Relaxed surfaces of PtB (R-3m)

Miller indices refer to the conventional cell with roughly a = 3.1 Å, c = 17.1 Å. A slab's termination, or an adsorbate's site, needn't be the most stable one. Unless it was free, the lattice is the bulk crystal's, which may come from another functional.

A (01-12) slab with O added as an adsorbate (B16OPt16), relaxed in RPBE with the first 16 atoms held:
33
Lattice="-6.2168 0 0 -3.1084 -6.0148 0 0 0 23.0762" pbc="T T F"
B -6.217 -1.149 6.141
B -3.108 -1.149 6.141
Pt -4.663 -2.559 6.317
Pt -1.554 -2.559 6.317
Pt -6.217 -5.047 6.361
Pt -3.108 -5.047 6.361
B -4.663 -0.384 6.78
B -1.554 -0.384 6.78
B -4.663 -2.291 8.464
B -1.554 -2.291 8.464
Pt -6.217 -3.656 8.983
Pt -3.108 -3.656 8.983
Pt -4.663 -0.201 8.988
Pt -1.554 -0.201 8.988
B -6.217 -1.566 9.498
B -3.108 -1.566 9.498
B -6.217 -3.25 11.082
B -3.108 -3.237 11.074
Pt -7.782 -4.596 11.606
Pt -4.652 -4.596 11.606
Pt -6.217 -1.164 11.586
Pt -3.108 -1.159 11.587
B -4.66 -2.51 12.169
B -1.556 -2.51 12.169
B -7.763 -4.461 13.78
B -4.67 -4.461 13.78
Pt -6.217 -5.861 14.177
Pt -3.108 -5.786 14.155
Pt -4.59 -2.334 14.262
Pt -1.626 -2.334 14.262
B -6.217 -3.707 14.387
B -3.108 -3.801 15.174
O -3.108 -3.764 16.444

A (01-12) slab with O added as an adsorbate (B16OPt16), relaxed in RPBE with the first 16 atoms held:
33
Lattice="-6.2168 0 0 -3.1084 -6.0148 0 0 0 23.0762" pbc="T T F"
B -6.217 -1.149 6.141
B -3.108 -1.149 6.141
Pt -4.663 -2.559 6.317
Pt -1.554 -2.559 6.317
Pt -6.217 -5.047 6.361
Pt -3.108 -5.047 6.361
B -4.663 -0.384 6.78
B -1.554 -0.384 6.78
B -4.663 -2.291 8.464
B -1.554 -2.291 8.464
Pt -6.217 -3.656 8.983
Pt -3.108 -3.656 8.983
Pt -4.663 -0.201 8.988
Pt -1.554 -0.201 8.988
B -6.217 -1.566 9.498
B -3.108 -1.566 9.498
B -6.217 -3.179 11.053
B -3.109 -3.197 11.074
Pt -7.745 -4.532 11.613
Pt -4.689 -4.533 11.612
Pt -6.217 -1.125 11.578
Pt -3.108 -1.094 11.577
B -4.639 -2.444 12.186
B -1.577 -2.444 12.186
B -7.794 -4.246 13.757
B -4.639 -4.246 13.757
Pt -3.108 -5.622 13.931
Pt -6.216 -5.662 14.208
Pt -4.584 -2.199 14.291
Pt -1.631 -2.198 14.292
B -6.216 -3.519 14.441
B -3.109 -0.971 15.795
O -3.113 -1.483 16.929

A (01-12) slab with O2H added as an adsorbate (B16HO2Pt16), relaxed in RPBE with the first 16 atoms held:
35
Lattice="-6.2168 0 0 -3.1084 -6.0148 0 0 0 23.0762" pbc="T T F"
B -6.217 -1.149 6.141
B -3.108 -1.149 6.141
Pt -4.663 -2.559 6.317
Pt -1.554 -2.559 6.317
Pt -6.217 -5.047 6.361
Pt -3.108 -5.047 6.361
B -4.663 -0.384 6.78
B -1.554 -0.384 6.78
B -4.663 -2.291 8.464
B -1.554 -2.291 8.464
Pt -6.217 -3.656 8.983
Pt -3.108 -3.656 8.983
Pt -4.663 -0.201 8.988
Pt -1.554 -0.201 8.988
B -6.217 -1.566 9.498
B -3.108 -1.566 9.498
B -6.219 -3.225 11.072
B -3.11 -3.22 11.064
Pt -7.783 -4.556 11.649
Pt -4.655 -4.561 11.631
Pt -6.221 -1.134 11.591
Pt -3.11 -1.131 11.585
B -4.659 -2.479 12.126
B -1.562 -2.477 12.128
B -4.653 -4.252 13.829
B -7.808 -4.237 13.875
Pt -6.229 -5.631 14.078
Pt -3.123 -5.629 14.097
Pt -4.619 -2.119 14.217
Pt -1.591 -2.095 14.211
B -6.222 -3.497 14.413
B -3.114 -3.571 14.973
O -3.124 -3.809 16.353
O -3.431 -2.509 17.118
H -3.978 -2.911 17.821

A (01-12) slab with Pt2 beyond the crystal's formula (B18Pt20), relaxed in r2SCAN:
38
Lattice="6.158 0 0 3.079 5.9427 0 0 0 25.5376" pbc="T T F"
B 6.161 1.364 7.369
Pt 1.661 2.66 7.548
Pt 4.502 2.661 7.548
Pt 3.082 5.153 7.709
Pt 6.163 5.156 7.871
B 1.567 0.601 7.996
B 4.599 0.602 8.003
B 1.538 2.37 9.594
B 4.624 2.369 9.592
Pt 1.547 0.299 10.16
Pt 4.614 0.303 10.167
Pt 3.083 3.674 10.183
Pt 6.158 3.692 10.229
B 3.077 1.621 10.735
B 6.162 1.626 10.714
B 3.08 3.15 12.232
B 6.155 3.145 12.255
Pt 3.081 1.066 12.772
Pt 6.158 1.065 12.755
Pt 4.617 4.517 12.765
Pt 7.697 4.519 12.783
B 1.542 2.439 13.282
B 4.617 2.433 13.305
B 4.62 3.963 14.803
B 7.693 3.957 14.824
Pt 1.54 1.892 15.309
Pt 4.615 1.91 15.355
Pt 3.083 5.28 15.37
Pt 6.151 5.285 15.378
B 3.074 3.214 15.946
B 6.159 3.213 15.943
B 3.099 4.981 17.534
B 6.131 4.982 17.541
Pt 1.535 0.427 17.667
Pt 4.616 0.43 17.829
Pt 3.196 2.922 17.99
Pt 6.036 2.923 17.99
B 7.695 4.219 18.169

A (01-12) slab with Pt2 beyond the crystal's formula (B18Pt20), relaxed in r2SCAN:
38
Lattice="3.079 0 0 0 11.8854 0 0 0 25.5376" pbc="T T F"
B 0 10.793 7.351
Pt 1.539 3.355 7.536
Pt 0 0.962 7.56
Pt 1.539 9.41 7.587
Pt 0 6.764 7.854
B 1.539 5.388 8.012
B 1.539 11.557 8.158
B 1.539 3.585 9.561
B 1.539 9.616 9.7
Pt 1.539 5.671 10.137
Pt 0 2.265 10.203
Pt 0 8.245 10.159
Pt 1.539 11.653 10.3
B 0 4.336 10.687
B 0 10.276 10.772
B 0 2.817 12.222
B 0 8.721 12.239
Pt 1.539 1.449 12.718
Pt 0 4.879 12.743
Pt 1.539 7.365 12.795
Pt 0 10.796 12.819
B 1.539 3.524 13.298
B 1.539 9.428 13.316
B 1.539 1.969 14.765
B 1.539 7.909 14.851
Pt 0 0.591 15.237
Pt 1.539 9.98 15.335
Pt 1.539 3.999 15.379
Pt 0 6.574 15.4
B 0 2.629 15.837
B 0 8.659 15.977
B 0 0.688 17.38
B 0 6.857 17.526
Pt 1.539 5.481 17.684
Pt 0 2.835 17.951
Pt 0 8.889 18.001
Pt 1.539 11.283 17.977
B 1.539 1.452 18.187

A (01-12) slab with S added as an adsorbate (B16Pt16S), relaxed in RPBE with the first 16 atoms held:
33
Lattice="-6.2168 0 0 -3.1084 -6.0148 0 0 0 23.0762" pbc="T T F"
B -6.217 -1.149 6.141
B -3.108 -1.149 6.141
Pt -4.663 -2.559 6.317
Pt -1.554 -2.559 6.317
Pt -6.217 -5.047 6.361
Pt -3.108 -5.047 6.361
B -4.663 -0.384 6.78
B -1.554 -0.384 6.78
B -4.663 -2.291 8.464
B -1.554 -2.291 8.464
Pt -6.217 -3.656 8.983
Pt -3.108 -3.656 8.983
Pt -4.663 -0.201 8.988
Pt -1.554 -0.201 8.988
B -6.217 -1.566 9.498
B -3.108 -1.566 9.498
B -6.241 -3.195 11.061
B -3.087 -3.195 11.06
Pt -7.773 -4.591 11.588
Pt -4.664 -4.533 11.563
Pt -6.23 -1.103 11.58
Pt -3.093 -1.103 11.58
B -4.662 -2.446 12.065
B -1.553 -2.486 12.174
B -7.772 -3.997 13.627
B -4.665 -4.075 13.666
Pt -6.272 -5.388 14.236
Pt -3.056 -5.387 14.236
Pt -4.665 -1.934 14.167
Pt -1.556 -1.989 14.396
B -6.195 -3.322 14.498
B -3.134 -3.322 14.497
S -1.555 -0.191 15.875

A (01-12) slab with S added as an adsorbate (B16Pt16S), relaxed in RPBE with the first 16 atoms held:
33
Lattice="-6.2168 0 0 -3.1084 -6.0148 0 0 0 23.0762" pbc="T T F"
B -6.217 -1.149 6.141
B -3.108 -1.149 6.141
Pt -4.663 -2.559 6.317
Pt -1.554 -2.559 6.317
Pt -6.217 -5.047 6.361
Pt -3.108 -5.047 6.361
B -4.663 -0.384 6.78
B -1.554 -0.384 6.78
B -4.663 -2.291 8.464
B -1.554 -2.291 8.464
Pt -6.217 -3.656 8.983
Pt -3.108 -3.656 8.983
Pt -4.663 -0.201 8.988
Pt -1.554 -0.201 8.988
B -6.217 -1.566 9.498
B -3.108 -1.566 9.498
B -3.108 -3.188 11.047
B -6.216 -3.192 11.057
Pt -7.791 -4.552 11.584
Pt -4.642 -4.553 11.585
Pt -6.217 -1.113 11.637
Pt -3.109 -1.118 11.587
B -4.656 -2.476 12.115
B -1.561 -2.476 12.116
B -7.763 -4.214 13.705
B -4.668 -4.215 13.706
Pt -6.216 -5.61 14.085
Pt -3.106 -5.562 14.11
Pt -4.638 -2.099 14.215
Pt -1.579 -2.099 14.216
B -6.216 -3.496 14.411
B -3.108 -3.433 14.916
S -3.106 -4.536 16.331

A (01-12) slab with S added as an adsorbate (B16Pt16S), relaxed in RPBE with the first 16 atoms held:
33
Lattice="-6.2168 0 0 -3.1084 -6.0148 0 0 0 23.0762" pbc="T T F"
B -6.217 -1.149 6.141
B -3.108 -1.149 6.141
Pt -4.663 -2.559 6.317
Pt -1.554 -2.559 6.317
Pt -6.217 -5.047 6.361
Pt -3.108 -5.047 6.361
B -4.663 -0.384 6.78
B -1.554 -0.384 6.78
B -4.663 -2.291 8.464
B -1.554 -2.291 8.464
Pt -6.217 -3.656 8.983
Pt -3.108 -3.656 8.983
Pt -4.663 -0.201 8.988
Pt -1.554 -0.201 8.988
B -6.217 -1.566 9.498
B -3.108 -1.566 9.498
B -6.217 -3.214 11.061
B -3.108 -3.231 11.089
Pt -7.752 -4.6 11.533
Pt -4.682 -4.6 11.533
Pt -6.217 -1.148 11.588
Pt -3.108 -1.137 11.591
B -4.674 -2.52 12.148
B -1.543 -2.52 12.148
B -7.755 -4.256 13.649
B -4.678 -4.256 13.649
Pt -3.108 -5.637 14.119
Pt -4.631 -2.147 14.312
Pt -1.585 -2.147 14.312
B -3.108 -3.595 14.44
Pt -6.217 -5.457 14.476
B -6.217 -3.417 14.46
S -3.108 -1.151 16.056
